Relaxed structures: P63/mmc TiSe(10-10) on Fd-3m MgCu2(100)

2 cells of TiSe(10-10) on 2 of MgCu2(100), with [1-210] along [001]; the film is strained by +2.8% and +1.6% in the plane and −1.6% along its normal. The learned potential PET-MAD placed the film on the substrate, for up to three pairs of terminations. DFT then relaxed up to 6 Å on each side of the interface, with the rest of the substrate held and the rest of the film rigid, and the same atoms of each slab alone.

The strained slab of P63/mmc TiSe(10-10) alone (16 Se and 16 Ti atoms), relaxed in r2SCAN+rVV10:
32
Lattice="4.9071 4.9071 0 -4.9071 4.9071 0 0 0 24" pbc="T T F"
Se -3.659 4.843 6.623
Se -1.206 7.296 6.623
Ti 1.372 2.266 7.852
Ti 3.825 4.719 7.852
Ti -1.328 4.966 7.852
Ti 1.125 7.42 7.851
Se -1.205 2.389 8.307
Se 1.248 4.842 8.307
Se -2.435 6.066 9.72
Se 0.019 8.52 9.72
Ti -0.006 1.183 10.364
Ti -2.41 3.588 10.362
Ti 2.448 3.637 10.364
Ti 0.043 6.042 10.362
Se 0.018 3.613 11.415
Se 2.471 6.066 11.415
Se -3.66 4.839 12.517
Se -1.206 7.293 12.517
Ti 1.275 2.357 13.479
Ti 3.729 4.81 13.479
Ti -1.236 4.869 13.482
Ti 1.218 7.322 13.482
Se -1.208 2.385 14.234
Se 1.246 4.838 14.234
Se -2.432 6.074 15.611
Se 0.021 8.528 15.611
Ti -0.118 1.309 16.113
Ti -2.286 3.476 16.112
Ti 2.336 3.763 16.113
Ti 0.167 5.929 16.112
Se 0.022 3.62 17.353
Se 2.476 6.073 17.353

The interface (28 Cu, 14 Mg, 16 Se and 16 Ti atoms), relaxed in r2SCAN+rVV10:
74
Lattice="4.9071 4.9071 0 -4.9071 4.9071 0 0 0 35.84" pbc="T T F"
Cu -0.004 1.273 6.587
Cu -0.001 3.638 6.587
Cu -0.004 6.18 6.587
Cu -0.001 8.545 6.587
Mg 2.447 2.456 7.255
Mg 2.448 7.363 7.255
Cu -3.681 4.907 8.196
Cu -1.235 4.907 8.19
Cu 1.227 4.907 8.196
Cu 3.673 4.907 8.19
Mg -0.003 2.451 9.058
Mg -0.003 7.359 9.058
Cu -2.454 3.679 9.893
Cu 2.453 3.679 9.893
Cu -2.455 6.136 9.892
Cu 2.452 6.136 9.892
Mg -0.001 4.905 10.771
Mg -0.001 9.812 10.771
Cu -1.227 2.454 11.61
Cu 1.227 2.454 11.61
Cu -1.227 7.361 11.61
Cu 1.227 7.361 11.61
Mg -2.446 4.923 12.462
Mg 2.458 4.898 12.453
Cu -0.004 8.618 13.242
Cu 0.013 1.225 13.315
Cu -0.006 3.675 13.346
Cu -0.004 6.1 13.275
Mg -2.345 2.458 14.146
Mg 2.421 2.458 14.205
Cu -3.655 4.862 14.985
Cu 1.268 4.896 14.989
Cu 3.686 4.911 15.067
Cu -1.213 4.964 15.125
Mg 0.104 7.414 15.533
Mg 0.011 2.581 15.949
Cu 2.301 6.175 16.715
Cu -2.752 6.14 16.757
Cu 2.521 3.632 16.906
Cu -2.48 3.687 16.921
Mg 0.129 9.647 17.446
Mg -0.798 6.738 17.97
Se -1.14 2.094 18.527
Se 0.993 4.843 18.535
Ti 1.427 2.425 19.329
Ti 1.468 7.4 19.546
Ti -1.514 4.409 19.687
Ti 3.274 4.489 19.743
Se -3.932 4.826 20.431
Se -1.194 6.991 20.519
Se -0.012 3.27 21.491
Se 2.21 5.963 21.567
Ti -2.46 3.564 22.329
Ti 2.475 3.523 22.354
Ti -0.322 0.78 22.546
Ti -0.292 5.633 22.55
Se -2.674 5.923 23.428
Se -0.051 8.215 23.425
Se -1.344 2.176 24.502
Se 1.11 4.63 24.502
Ti 1.08 2.206 25.468
Ti -1.316 4.601 25.464
Ti 3.534 4.659 25.468
Ti 1.137 7.054 25.464
Se -3.799 4.629 26.22
Se -1.346 7.082 26.22
Se -0.116 3.411 27.596
Se 2.337 5.865 27.596
Ti 0.029 0.813 28.097
Ti 2.483 3.267 28.097
Ti -2.709 3.553 28.098
Ti -0.256 6.007 28.098
Se -2.569 5.864 29.338
Se -0.115 8.318 29.338
